Relaxed structures from a DFT study of O on S's site in free-standing monolayer MoS2 (2H) under 2% biaxial compression

They can include metastable forms and reference structures, such as a clean host or a free molecule. Learned potentials proposed many of the starting structures, and made any amorphous part.

A slab (Mo36OS71, charge +2), relaxed in r2SCAN+rVV10:
108
Lattice="18.6531 0 0 -9.3265 16.154 0 0 0 19" pbc="T T F"
S -0.002 1.792 7.808
S 3.116 1.81 7.958
S 6.226 1.797 8.01
S 9.324 1.795 8.025
S 12.435 1.803 8.009
S 15.542 1.802 7.954
S -1.566 4.492 7.955
S 1.572 4.484 7.958
S 4.669 4.489 8.005
S 7.776 4.493 8.029
S 10.883 4.486 8.028
S 13.978 4.489 8.003
S -3.108 7.177 8.009
S -0.003 7.185 7.99
S 3.115 7.183 8.01
S 6.226 7.177 8.028
S 9.324 7.176 8.035
S 12.433 7.184 8.028
S -4.669 9.867 8.024
S -1.555 9.877 8.016
S 1.562 9.87 8.016
S 4.664 9.867 8.025
S 7.774 9.872 8.028
S 10.885 9.865 8.028
S -6.218 12.563 8.008
S -3.103 12.559 8.016
S -0.003 12.561 8.019
S 3.11 12.565 8.016
S 6.226 12.557 8.009
S 9.324 12.551 8.003
S -7.772 15.242 7.955
S -4.658 15.248 7.99
S 4.654 15.25 7.992
S 7.779 15.248 7.954
S -1.551 15.261 8.016
S 1.557 15.255 8.016
Mo 3.095 0.015 9.539
Mo 15.559 0.007 9.54
Mo 0.006 0.061 9.476
Mo -1.497 2.664 9.477
Mo 1.49 2.653 9.482
Mo 0.007 5.363 9.539
Mo 6.204 -0.002 9.584
Mo 12.445 0.009 9.585
Mo 4.652 2.688 9.573
Mo 7.767 2.698 9.602
Mo 10.883 2.688 9.602
Mo 14.017 2.688 9.571
Mo 3.101 5.375 9.573
Mo 6.208 5.378 9.603
Mo 9.334 5.379 9.612
Mo 12.441 5.387 9.601
Mo 15.548 5.365 9.571
Mo -4.653 8.068 9.601
Mo -1.551 8.074 9.584
Mo 1.547 8.063 9.584
Mo 4.667 8.067 9.602
Mo 7.773 8.083 9.612
Mo 10.878 8.074 9.612
Mo -6.219 10.78 9.601
Mo -3.115 10.764 9.598
Mo 0.007 10.762 9.596
Mo 3.111 10.774 9.599
Mo 6.216 10.771 9.602
Mo 9.333 10.77 9.601
Mo -4.663 13.463 9.584
Mo -1.555 13.469 9.596
Mo 1.553 13.459 9.596
Mo 4.677 13.463 9.585
Mo 7.783 13.484 9.571
Mo 10.868 13.472 9.571
Mo 0.007 16.151 9.599
O -0.006 1.79 10.564
S 3.029 1.802 11.112
S 15.631 1.797 11.112
S -1.519 4.418 11.11
S 1.523 4.412 11.112
S -0.004 7.14 11.147
S -7.813 15.319 11.109
S -4.698 15.27 11.147
S 4.694 15.272 11.147
S 7.819 15.328 11.111
S 6.195 1.792 11.166
S 9.324 1.791 11.18
S 12.466 1.799 11.165
S 4.637 4.471 11.163
S 7.766 4.487 11.186
S 10.895 4.479 11.186
S 14.011 4.471 11.162
S -3.09 7.152 11.165
S 3.096 7.159 11.166
S 6.215 7.172 11.186
S 9.324 7.176 11.192
S 12.445 7.178 11.185
S -4.666 9.869 11.179
S -1.553 9.864 11.172
S 1.559 9.857 11.172
S 4.66 9.869 11.18
S 7.773 9.885 11.186
S 10.886 9.878 11.185
S -6.231 12.592 11.165
S -3.113 12.567 11.171
S -0.003 12.561 11.175
S 3.119 12.575 11.172
S 6.238 12.586 11.165
S 9.325 12.588 11.162
S -1.564 15.265 11.172
S 1.571 15.258 11.172

A slab (Mo36OS71, charge +2), relaxed in r2SCAN+rVV10:
108
Lattice="18.6531 0 0 -9.3265 16.154 0 0 0 19" pbc="T T F"
S 0.002 1.798 7.808
S 3.122 1.802 7.955
S 6.218 1.796 8.009
S 9.328 1.803 8.023
S 12.438 1.795 8.008
S 15.534 1.803 7.955
S -1.562 4.485 7.954
S 1.564 4.485 7.954
S 4.673 4.496 8.003
S 7.78 4.487 8.027
S 10.875 4.487 8.027
S 13.982 4.496 8.003
S -3.117 7.176 8.009
S 0.001 7.191 7.992
S 3.119 7.176 8.009
S 6.218 7.178 8.027
S 9.328 7.184 8.035
S 12.437 7.178 8.027
S -4.665 9.874 8.025
S -1.551 9.871 8.016
S 1.553 9.871 8.016
S 4.668 9.874 8.025
S 7.778 9.866 8.029
S 10.877 9.866 8.029
S -6.215 12.557 8.01
S -3.112 12.559 8.017
S 0.001 12.568 8.019
S 3.114 12.558 8.016
S 6.218 12.557 8.01
S 9.328 12.559 8.005
S -7.782 15.243 7.959
S 7.784 15.243 7.959
S -4.654 15.256 7.99
S -1.547 15.254 8.016
S 1.549 15.254 8.016
S 4.657 15.256 7.99
Mo 3.089 0.004 9.539
Mo 15.567 0.005 9.539
Mo 0.001 0.076 9.483
Mo -1.502 2.657 9.476
Mo 1.504 2.657 9.477
Mo 0.001 5.368 9.54
Mo 6.216 -0.001 9.585
Mo 9.328 0.008 9.598
Mo 12.439 -0.001 9.584
Mo 4.647 2.699 9.571
Mo 7.762 2.688 9.601
Mo 10.894 2.688 9.6
Mo 14.008 2.699 9.571
Mo -3.092 5.364 9.571
Mo 3.094 5.364 9.571
Mo 6.22 5.379 9.601
Mo 9.328 5.389 9.611
Mo 12.436 5.379 9.6
Mo -4.659 8.078 9.601
Mo -1.558 8.064 9.585
Mo 1.56 8.065 9.585
Mo 4.661 8.078 9.602
Mo 7.766 8.073 9.612
Mo 10.889 8.074 9.612
Mo -3.103 10.765 9.599
Mo 0.001 10.773 9.596
Mo 3.105 10.765 9.599
Mo 6.228 10.771 9.602
Mo 9.328 10.781 9.603
Mo 12.427 10.77 9.602
Mo -7.774 13.473 9.574
Mo -4.669 13.475 9.585
Mo -1.562 13.459 9.596
Mo 1.564 13.459 9.596
Mo 4.671 13.475 9.584
Mo 7.776 13.473 9.574
O 0.002 1.803 10.565
S 3.034 1.799 11.11
S 15.621 1.799 11.109
S -1.514 4.411 11.112
S 1.516 4.411 11.112
S 0.001 7.146 11.147
S -7.819 15.322 11.112
S -4.693 15.28 11.148
S 4.695 15.28 11.147
S 7.821 15.321 11.112
S 6.187 1.793 11.165
S 9.328 1.799 11.179
S 12.469 1.792 11.165
S 4.642 4.478 11.162
S 7.769 4.48 11.184
S 10.886 4.48 11.184
S 14.014 4.478 11.161
S -3.098 7.151 11.165
S 3.1 7.151 11.165
S 6.206 7.172 11.185
S 9.328 7.183 11.192
S 12.449 7.171 11.185
S -4.661 9.876 11.179
S -1.548 9.857 11.172
S 1.55 9.858 11.172
S 4.664 9.876 11.179
S 7.777 9.877 11.186
S 10.878 9.877 11.186
S -6.226 12.585 11.167
S -3.121 12.568 11.172
S 0.001 12.568 11.174
S 3.123 12.568 11.171
S 6.228 12.586 11.166
S 9.328 12.595 11.164
S -1.559 15.258 11.171
S 1.562 15.259 11.171

A slab (Mo36OS71, charge +1, net moment 1 μB), relaxed in r2SCAN+rVV10:
108
Lattice="18.6531 0 0 -9.3265 16.154 0 0 0 19" pbc="T T F"
S 0.003 1.795 7.81
S 3.117 1.804 7.957
S 6.218 1.799 8.009
S 9.329 1.799 8.024
S 12.435 1.796 8.009
S 15.537 1.806 7.957
S -1.566 4.485 7.957
S 1.566 4.488 7.957
S 4.674 4.493 8.004
S 7.776 4.487 8.028
S 10.877 4.49 8.027
S 13.983 4.493 8.004
S -3.115 7.179 8.009
S 0.002 7.189 7.991
S 3.114 7.177 8.009
S 6.22 7.181 8.028
S 9.329 7.181 8.035
S 12.433 7.178 8.028
S -4.664 9.871 8.025
S -1.555 9.871 8.015
S 1.555 9.874 8.016
S 4.669 9.871 8.024
S 7.774 9.866 8.028
S 10.879 9.869 8.028
S -6.22 12.558 8.01
S -3.11 12.562 8.016
S 0.002 12.565 8.018
S 3.11 12.559 8.015
S 6.219 12.561 8.009
S 9.329 12.556 8.005
S -7.78 15.246 7.959
S 7.78 15.244 7.958
S -4.654 15.254 7.992
S -1.551 15.255 8.016
S 1.551 15.258 8.015
S 4.658 15.253 7.989
Mo 3.092 0.007 9.54
Mo 15.562 0.009 9.538
Mo 0 0.069 9.481
Mo -1.496 2.657 9.479
Mo 1.5 2.66 9.479
Mo -0.002 5.366 9.539
Mo 6.212 0.004 9.584
Mo 9.326 0.003 9.597
Mo 12.445 0 9.582
Mo 4.645 2.694 9.571
Mo 7.766 2.689 9.6
Mo 10.89 2.692 9.599
Mo 14.007 2.694 9.571
Mo -3.097 5.368 9.571
Mo 3.1 5.366 9.571
Mo 6.216 5.383 9.6
Mo 9.326 5.385 9.611
Mo 12.44 5.38 9.6
Mo -4.661 8.073 9.6
Mo -1.553 8.066 9.583
Mo 1.556 8.068 9.583
Mo 4.658 8.073 9.6
Mo 7.771 8.075 9.611
Mo 10.885 8.078 9.611
Mo -6.221 10.772 9.601
Mo -3.106 10.769 9.597
Mo -0.001 10.768 9.595
Mo 3.11 10.766 9.597
Mo 6.223 10.775 9.6
Mo 9.325 10.776 9.601
Mo -7.779 13.478 9.572
Mo -4.671 13.469 9.584
Mo -1.557 13.46 9.595
Mo 1.56 13.463 9.594
Mo 4.669 13.47 9.583
Mo 7.782 13.475 9.572
O 0.003 1.797 10.567
S 3.031 1.799 11.11
S 15.622 1.8 11.109
S -1.518 4.413 11.11
S 1.518 4.416 11.11
S 0.002 7.145 11.145
S -7.818 15.324 11.111
S -4.692 15.276 11.146
S 4.696 15.276 11.145
S 7.817 15.321 11.11
S 6.189 1.796 11.164
S 9.329 1.795 11.177
S 12.465 1.792 11.162
S 4.643 4.476 11.161
S 7.766 4.48 11.183
S 10.888 4.483 11.183
S 14.014 4.475 11.16
S -3.096 7.155 11.163
S 3.096 7.152 11.163
S 6.208 7.175 11.183
S 9.329 7.181 11.19
S 12.444 7.172 11.183
S -4.66 9.873 11.177
S -1.552 9.858 11.17
S 1.552 9.861 11.169
S 4.665 9.873 11.177
S 7.773 9.878 11.183
S 10.879 9.881 11.184
S -6.231 12.586 11.164
S -3.119 12.571 11.17
S 0.003 12.565 11.172
S 3.119 12.568 11.169
S 6.23 12.589 11.163
S 9.328 12.591 11.161
S -1.563 15.258 11.169
S 1.563 15.262 11.168

A slab (Mo36OS71), relaxed in r2SCAN+rVV10:
108
Lattice="18.6531 0 0 -9.3265 16.154 0 0 0 19" pbc="T T F"
S 0.002 1.794 7.817
S 3.116 1.805 7.963
S 6.219 1.798 8.011
S 9.327 1.797 8.022
S 12.436 1.799 8.008
S 15.541 1.806 7.96
S -1.565 4.486 7.961
S 1.567 4.486 7.963
S 4.671 4.491 8.006
S 7.774 4.488 8.025
S 10.879 4.489 8.024
S 13.983 4.492 8.004
S -3.112 7.178 8.009
S 0 7.187 7.992
S 3.113 7.178 8.01
S 6.22 7.18 8.026
S 9.327 7.179 8.031
S 12.433 7.181 8.025
S -4.666 9.87 8.023
S -1.556 9.873 8.015
S 1.557 9.873 8.015
S 4.666 9.87 8.022
S 7.773 9.869 8.025
S 10.881 9.87 8.026
S -6.22 12.561 8.012
S -3.109 12.562 8.016
S 0 12.564 8.017
S 3.109 12.562 8.014
S 6.222 12.561 8.009
S 9.327 12.555 8.006
S -7.777 15.247 7.964
S 7.781 15.246 7.962
S -4.656 15.252 7.994
S -1.552 15.257 8.016
S 1.553 15.257 8.014
S 4.658 15.252 7.991
Mo 3.095 0.009 9.544
Mo 15.561 0.009 9.541
Mo 0.002 0.067 9.486
Mo -1.495 2.659 9.484
Mo 1.498 2.659 9.486
Mo 0 5.367 9.542
Mo 6.21 0.003 9.584
Mo 9.327 0.001 9.595
Mo 12.445 0.003 9.581
Mo 4.647 2.693 9.574
Mo 7.768 2.692 9.598
Mo 10.888 2.692 9.596
Mo 14.009 2.693 9.571
Mo -3.1 5.368 9.571
Mo 3.101 5.368 9.573
Mo 6.214 5.382 9.598
Mo 9.327 5.383 9.606
Mo 12.44 5.382 9.596
Mo -4.66 8.072 9.597
Mo -1.552 8.068 9.583
Mo 1.553 8.068 9.583
Mo 4.66 8.072 9.598
Mo 7.772 8.077 9.606
Mo 10.882 8.077 9.606
Mo -6.22 10.774 9.599
Mo -3.11 10.768 9.596
Mo 0 10.767 9.593
Mo 3.11 10.769 9.595
Mo 6.221 10.774 9.598
Mo 9.327 10.774 9.598
Mo -7.781 13.477 9.574
Mo -4.67 13.467 9.585
Mo -1.556 13.462 9.593
Mo 1.557 13.463 9.592
Mo 4.671 13.467 9.582
Mo 7.783 13.477 9.573
O 0.002 1.795 10.573
S 3.033 1.801 11.114
S 15.622 1.799 11.112
S -1.52 4.418 11.112
S 1.52 4.417 11.113
S 0 7.146 11.145
S -7.814 15.322 11.113
S -4.691 15.273 11.147
S 4.694 15.273 11.143
S 7.816 15.322 11.112
S 6.193 1.795 11.163
S 9.328 1.794 11.173
S 12.463 1.795 11.16
S 4.644 4.476 11.16
S 7.767 4.483 11.178
S 10.889 4.483 11.177
S 14.011 4.475 11.158
S -3.096 7.156 11.161
S 3.096 7.157 11.162
S 6.211 7.175 11.179
S 9.327 7.179 11.183
S 12.442 7.175 11.178
S -4.662 9.871 11.174
S -1.553 9.861 11.167
S 1.554 9.862 11.166
S 4.663 9.872 11.173
S 7.772 9.879 11.179
S 10.881 9.879 11.179
S -6.231 12.586 11.163
S -3.116 12.569 11.168
S 0.001 12.564 11.169
S 3.118 12.571 11.165
S 6.231 12.587 11.161
S 9.326 12.587 11.16
S -1.562 15.26 11.167
S 1.565 15.26 11.165

A slab (Mo36OS71), relaxed in HSE06:
108
Lattice="18.5239 0 0 -9.262 16.0422 0 0 0 19" pbc="T T F"
S 0.001 1.782 7.825
S 3.093 1.793 7.966
S 6.177 1.787 8.015
S 9.262 1.786 8.029
S 12.347 1.787 8.015
S 15.432 1.793 7.966
S -1.556 4.455 7.966
S 1.556 4.456 7.966
S 4.64 4.461 8.01
S 7.721 4.458 8.032
S 10.803 4.459 8.032
S 13.884 4.461 8.01
S -3.092 7.13 8.015
S 0 7.139 7.998
S 3.092 7.13 8.015
S 6.178 7.131 8.033
S 9.262 7.13 8.039
S 12.346 7.131 8.032
S -4.634 9.802 8.029
S -1.546 9.805 8.022
S 1.545 9.805 8.022
S 4.634 9.802 8.029
S 7.719 9.8 8.033
S 10.805 9.8 8.033
S -6.177 12.473 8.016
S -3.087 12.475 8.022
S 0 12.477 8.024
S 3.087 12.475 8.022
S 6.177 12.473 8.015
S 9.262 12.467 8.01
S -7.724 15.141 7.967
S -4.623 15.146 7.998
S 4.624 15.147 7.997
S 7.726 15.14 7.966
S -1.541 15.152 8.022
S 1.541 15.152 8.022
Mo 3.073 0.009 9.538
Mo 15.452 0.009 9.538
Mo 0.001 0.065 9.482
Mo -1.487 2.641 9.482
Mo 1.488 2.641 9.482
Mo 0 5.33 9.538
Mo 6.166 0.003 9.58
Mo 9.262 0.001 9.593
Mo 12.358 0.003 9.58
Mo 4.614 2.675 9.568
Mo 7.713 2.674 9.596
Mo 10.811 2.674 9.595
Mo 13.911 2.675 9.568
Mo -3.08 5.332 9.568
Mo 3.08 5.332 9.568
Mo 6.171 5.345 9.596
Mo 9.262 5.346 9.605
Mo 12.353 5.345 9.595
Mo -4.628 8.016 9.596
Mo -1.542 8.012 9.58
Mo 1.542 8.013 9.58
Mo 4.628 8.017 9.596
Mo 7.717 8.022 9.606
Mo 10.806 8.022 9.606
Mo -6.177 10.7 9.596
Mo -3.089 10.694 9.593
Mo 0 10.692 9.591
Mo 3.089 10.694 9.593
Mo 6.177 10.7 9.596
Mo 9.262 10.699 9.596
Mo -7.728 13.383 9.568
Mo -4.638 13.374 9.58
Mo -1.546 13.37 9.591
Mo 1.546 13.37 9.591
Mo 4.638 13.374 9.58
Mo 7.728 13.383 9.568
O 0.001 1.782 10.559
S 3.013 1.788 11.1
S 6.148 1.783 11.15
S 12.376 1.783 11.149
S 15.511 1.787 11.1
S -1.511 4.389 11.1
S 1.511 4.389 11.1
S 4.611 4.445 11.147
S 13.913 4.444 11.147
S -3.075 7.106 11.15
S 0 7.096 11.133
S 3.074 7.107 11.15
S -6.188 12.5 11.15
S 6.188 12.5 11.15
S 9.262 12.501 11.148
S -7.76 15.213 11.1
S -4.66 15.168 11.134
S 4.66 15.168 11.133
S 7.76 15.213 11.1
S 9.262 1.782 11.163
S 7.711 4.452 11.168
S 10.813 4.452 11.168
S 6.167 7.126 11.168
S 9.262 7.13 11.175
S 12.356 7.126 11.168
S -4.63 9.804 11.163
S -1.543 9.793 11.156
S 1.543 9.793 11.156
S 4.63 9.804 11.163
S 7.718 9.812 11.169
S 10.805 9.812 11.169
S -3.096 12.483 11.156
S 0 12.477 11.159
S 3.096 12.484 11.155
S -1.553 15.155 11.156
S 1.554 15.155 11.155

A slab (Mo36OS71, charge -1, net moment 1 μB), relaxed in r2SCAN+rVV10:
108
Lattice="18.6531 0 0 -9.3265 16.154 0 0 0 19" pbc="T T F"
S 0 1.794 7.812
S 3.12 1.808 7.954
S 6.22 1.799 8.011
S 9.328 1.806 8.019
S 12.433 1.8 8.014
S 15.538 1.808 7.962
S -1.566 4.488 7.961
S 1.566 4.487 7.961
S 4.673 4.495 8.005
S 7.781 4.487 8.024
S 10.873 4.487 8.026
S 13.979 4.497 8.007
S -3.115 7.179 8.012
S 0 7.196 7.985
S 3.114 7.18 8.012
S 6.221 7.182 8.03
S 9.326 7.179 8.037
S 12.436 7.182 8.026
S -4.666 9.871 8.026
S -1.552 9.87 8.013
S 1.551 9.871 8.014
S 4.664 9.874 8.025
S 7.773 9.869 8.03
S 10.879 9.867 8.031
S -6.22 12.559 8.011
S -3.108 12.562 8.018
S 0 12.564 8.021
S 3.112 12.563 8.014
S 6.218 12.559 8.01
S 9.326 12.561 7.996
S -7.783 15.241 7.953
S 7.781 15.242 7.953
S -4.657 15.257 7.991
S -1.551 15.259 8.019
S 1.551 15.257 8.021
S 4.655 15.255 7.993
Mo 3.088 0.015 9.537
Mo 15.565 0.009 9.54
Mo 0 0.064 9.479
Mo 1.502 2.65 9.48
Mo -1.494 2.657 9.482
Mo -0.002 5.383 9.541
Mo 6.21 0.004 9.584
Mo 9.324 0.016 9.598
Mo 12.443 0.004 9.585
Mo 4.647 2.695 9.571
Mo 7.77 2.692 9.601
Mo 10.885 2.692 9.602
Mo 14.007 2.696 9.574
Mo -3.099 5.369 9.574
Mo 3.1 5.37 9.572
Mo 6.219 5.382 9.6
Mo 9.326 5.384 9.611
Mo 12.434 5.388 9.602
Mo -4.659 8.074 9.601
Mo -1.549 8.067 9.585
Mo 1.55 8.067 9.585
Mo 4.658 8.075 9.601
Mo 7.773 8.076 9.611
Mo 10.886 8.069 9.611
Mo -6.221 10.776 9.6
Mo -3.105 10.768 9.598
Mo -0.001 10.767 9.596
Mo 3.105 10.774 9.598
Mo 6.221 10.775 9.6
Mo 9.324 10.791 9.6
Mo -4.671 13.47 9.583
Mo -1.555 13.462 9.595
Mo 1.56 13.455 9.596
Mo 4.671 13.47 9.584
Mo 7.785 13.475 9.571
Mo 10.869 13.475 9.57
O 0.002 1.79 10.565
S 3.035 1.801 11.113
S 15.624 1.801 11.111
S -1.518 4.418 11.11
S 1.52 4.416 11.108
S -7.821 15.319 11.112
S -4.697 15.279 11.144
S 4.695 15.276 11.146
S 7.822 15.318 11.114
S 6.189 1.795 11.162
S 9.327 1.802 11.184
S 12.463 1.796 11.163
S 4.642 4.476 11.159
S 7.769 4.48 11.187
S 10.883 4.481 11.187
S 14.01 4.48 11.162
S -3.096 7.155 11.164
S 0.001 7.152 11.154
S 3.095 7.155 11.162
S 6.21 7.176 11.181
S 9.326 7.179 11.188
S 12.447 7.177 11.187
S -4.663 9.874 11.176
S -1.548 9.858 11.174
S 1.548 9.858 11.173
S 4.661 9.877 11.177
S 7.773 9.882 11.181
S 10.879 9.88 11.179
S -6.232 12.589 11.16
S -3.119 12.572 11.167
S -0.001 12.564 11.171
S 3.122 12.572 11.173
S 6.231 12.587 11.163
S 9.327 12.598 11.167
S -1.564 15.262 11.168
S 1.563 15.26 11.167

A slab (Mo36OS71, charge -1, net moment 1 μB), relaxed in r2SCAN+rVV10:
108
Lattice="18.6531 0 0 -9.3265 16.154 0 0 0 19" pbc="T T F"
S 0.001 1.796 7.811
S 3.119 1.81 7.957
S 6.222 1.801 8.008
S 9.326 1.796 8.027
S 12.435 1.801 8.009
S 15.537 1.806 7.958
S -1.571 4.487 7.959
S 1.574 4.487 7.958
S 4.672 4.489 7.996
S 7.772 4.489 8.029
S 10.88 4.488 8.032
S 13.981 4.489 8.002
S -3.113 7.182 8.009
S -0.001 7.187 7.993
S 3.116 7.182 8.009
S 6.221 7.181 8.028
S 9.328 7.18 8.035
S 12.434 7.185 8.028
S -4.667 9.867 8.017
S -1.559 9.873 8.018
S 1.558 9.873 8.02
S 4.667 9.867 8.022
S 7.769 9.868 8.029
S 10.887 9.866 8.029
S -6.219 12.561 8.009
S -3.108 12.562 8.017
S 0.002 12.565 8.02
S 3.11 12.566 8.017
S 6.221 12.562 8.009
S 9.325 12.552 8.007
S -7.777 15.244 7.962
S -4.655 15.249 7.988
S 4.654 15.248 7.983
S 7.775 15.244 7.959
S -1.555 15.257 8.018
S 1.558 15.256 8.018
Mo 3.099 0.007 9.539
Mo 15.548 0.001 9.54
Mo -0.001 0.071 9.48
Mo -1.492 2.658 9.48
Mo 1.495 2.657 9.479
Mo -0.001 5.362 9.538
Mo 6.203 0.005 9.583
Mo 12.454 0.004 9.584
Mo 4.65 2.697 9.571
Mo 7.765 2.692 9.6
Mo 10.889 2.688 9.601
Mo 14.007 2.692 9.572
Mo 3.111 5.371 9.572
Mo 6.202 5.375 9.6
Mo 9.326 5.388 9.611
Mo 12.445 5.381 9.6
Mo 15.547 5.371 9.572
Mo -4.657 8.076 9.6
Mo -1.554 8.068 9.584
Mo 1.554 8.064 9.584
Mo 4.659 8.072 9.601
Mo 7.776 8.077 9.61
Mo 10.88 8.075 9.61
Mo -6.211 10.776 9.6
Mo -3.121 10.762 9.598
Mo -0.001 10.771 9.595
Mo 3.116 10.767 9.598
Mo 6.215 10.777 9.601
Mo 9.325 10.769 9.6
Mo -7.78 13.473 9.572
Mo -4.671 13.467 9.584
Mo -1.552 13.462 9.595
Mo 1.555 13.461 9.595
Mo 4.673 13.472 9.584
Mo 7.78 13.476 9.572
Mo -0.001 16.151 9.598
O 0.003 1.797 10.568
S 3.031 1.805 11.11
S 15.622 1.8 11.11
S -1.523 4.416 11.11
S 1.526 4.414 11.109
S -0.001 7.141 11.143
S -7.814 15.321 11.107
S -4.694 15.272 11.148
S 7.812 15.321 11.11
S 6.192 1.797 11.165
S 9.326 1.792 11.175
S 12.465 1.797 11.165
S 4.641 4.472 11.168
S 7.762 4.482 11.182
S 10.891 4.482 11.179
S 14.012 4.471 11.163
S -3.094 7.158 11.165
S 3.097 7.158 11.164
S 6.21 7.176 11.182
S 9.328 7.18 11.189
S 12.445 7.179 11.183
S -4.664 9.869 11.184
S -1.556 9.86 11.168
S 1.555 9.86 11.166
S 4.663 9.869 11.18
S 7.769 9.881 11.182
S 10.887 9.879 11.182
S -6.23 12.59 11.164
S -3.118 12.571 11.169
S 0.002 12.565 11.172
S 3.119 12.575 11.17
S 6.233 12.59 11.165
S 9.326 12.587 11.158
S -1.569 15.261 11.168
S 1.571 15.26 11.169
S 4.693 15.271 11.155

A slab (Mo36OS71, charge -2), relaxed in r2SCAN+rVV10:
108
Lattice="18.6531 0 0 -9.3265 16.154 0 0 0 19" pbc="T T F"
S -0.002 1.794 7.808
S 3.125 1.808 7.944
S -7.788 15.24 7.945
S 7.789 15.241 7.94
S 6.216 1.799 8.003
S 9.325 1.815 8.007
S 12.432 1.801 8.009
S 15.538 1.806 7.961
S -1.566 4.491 7.957
S 1.565 4.485 7.96
S 4.669 4.494 7.998
S 7.786 4.486 8.01
S 10.868 4.486 8.015
S 13.978 4.506 7.998
S -3.118 7.179 8.003
S -0.001 7.203 7.974
S 3.113 7.181 8.008
S 6.221 7.18 8.03
S 9.325 7.179 8.031
S 12.442 7.183 8.011
S -4.669 9.871 8.019
S -1.545 9.869 7.997
S 1.547 9.869 8.004
S 4.663 9.882 8.018
S 7.774 9.872 8.025
S 10.878 9.866 8.029
S -6.221 12.562 8.009
S -3.109 12.56 8.018
S -0.002 12.563 8.015
S 3.118 12.563 8
S 6.216 12.559 8.002
S 9.326 12.57 7.985
S -4.659 15.265 7.983
S -1.55 15.261 8.013
S 1.55 15.255 8.017
S 4.654 15.254 7.985
Mo 3.086 0.02 9.535
Mo -0.002 0.065 9.476
Mo 1.508 2.642 9.478
Mo -1.491 2.661 9.478
Mo -0.005 5.392 9.537
Mo 6.245 16.15 9.534
Mo 6.211 0.005 9.579
Mo 9.321 0.026 9.593
Mo 12.444 0.006 9.579
Mo 4.645 2.698 9.567
Mo 7.771 2.699 9.596
Mo 10.883 2.692 9.596
Mo 14.001 2.706 9.569
Mo -3.099 5.371 9.568
Mo 3.1 5.372 9.568
Mo 6.226 5.368 9.596
Mo 9.324 5.383 9.606
Mo 12.431 5.395 9.596
Mo -4.661 8.076 9.596
Mo -1.548 8.075 9.579
Mo 1.548 8.066 9.58
Mo 4.653 8.084 9.596
Mo 7.776 8.081 9.606
Mo 10.895 8.059 9.606
Mo -6.221 10.778 9.596
Mo -3.097 10.753 9.592
Mo -0.003 10.765 9.59
Mo 3.103 10.78 9.592
Mo 6.222 10.776 9.596
Mo 9.321 10.802 9.596
Mo 1.569 13.446 9.59
Mo -4.676 13.481 9.579
Mo -1.552 13.466 9.59
Mo 4.67 13.472 9.578
Mo 7.786 13.483 9.566
Mo 10.866 13.477 9.568
O -0.001 1.794 10.564
S 3.039 1.802 11.117
S 15.621 1.799 11.101
S -1.519 4.42 11.106
S 1.519 4.418 11.104
S -7.824 15.319 11.114
S -4.697 15.287 11.143
S 4.692 15.275 11.142
S 7.827 15.318 11.119
S 6.187 1.795 11.16
S 9.325 1.81 11.185
S 12.461 1.796 11.157
S 4.639 4.476 11.158
S 7.776 4.479 11.192
S 10.878 4.479 11.186
S 14.007 4.488 11.159
S -3.099 7.155 11.162
S -0.002 7.16 11.156
S 3.094 7.157 11.157
S 6.21 7.174 11.171
S 9.325 7.179 11.184
S 12.453 7.177 11.191
S -4.665 9.874 11.174
S -1.541 9.857 11.178
S 1.543 9.857 11.172
S 4.659 9.884 11.175
S 7.774 9.885 11.177
S 10.879 9.879 11.173
S -6.232 12.59 11.156
S -3.118 12.569 11.158
S -0.002 12.563 11.166
S 3.128 12.573 11.176
S 6.227 12.587 11.161
S 9.325 12.607 11.171
S -1.563 15.264 11.163
S 1.563 15.258 11.16
